Relaxed surfaces of InBi2S4 (R-3m)

Miller indices refer to the conventional cell with roughly a = 4.0 Å, c = 37.6 Å. A slab's termination, or an adsorbate's site, needn't be the most stable one. Unless it was free, the lattice is the bulk crystal's, which may come from another functional.

A (0001) slab (2 Bi, 1 In and 4 S atoms), relaxed in r2SCAN+rVV10:
7
Lattice="4.0529 0 0 -2.0265 3.5099 0 0 0 24.0458" pbc="T T F"
S 0 0 7.215
Bi 0 2.34 8.592
S 2.026 1.17 10.508
In 0 0 12.023
S 0 2.34 13.538
Bi 2.026 1.17 15.454
S 0 0 16.83
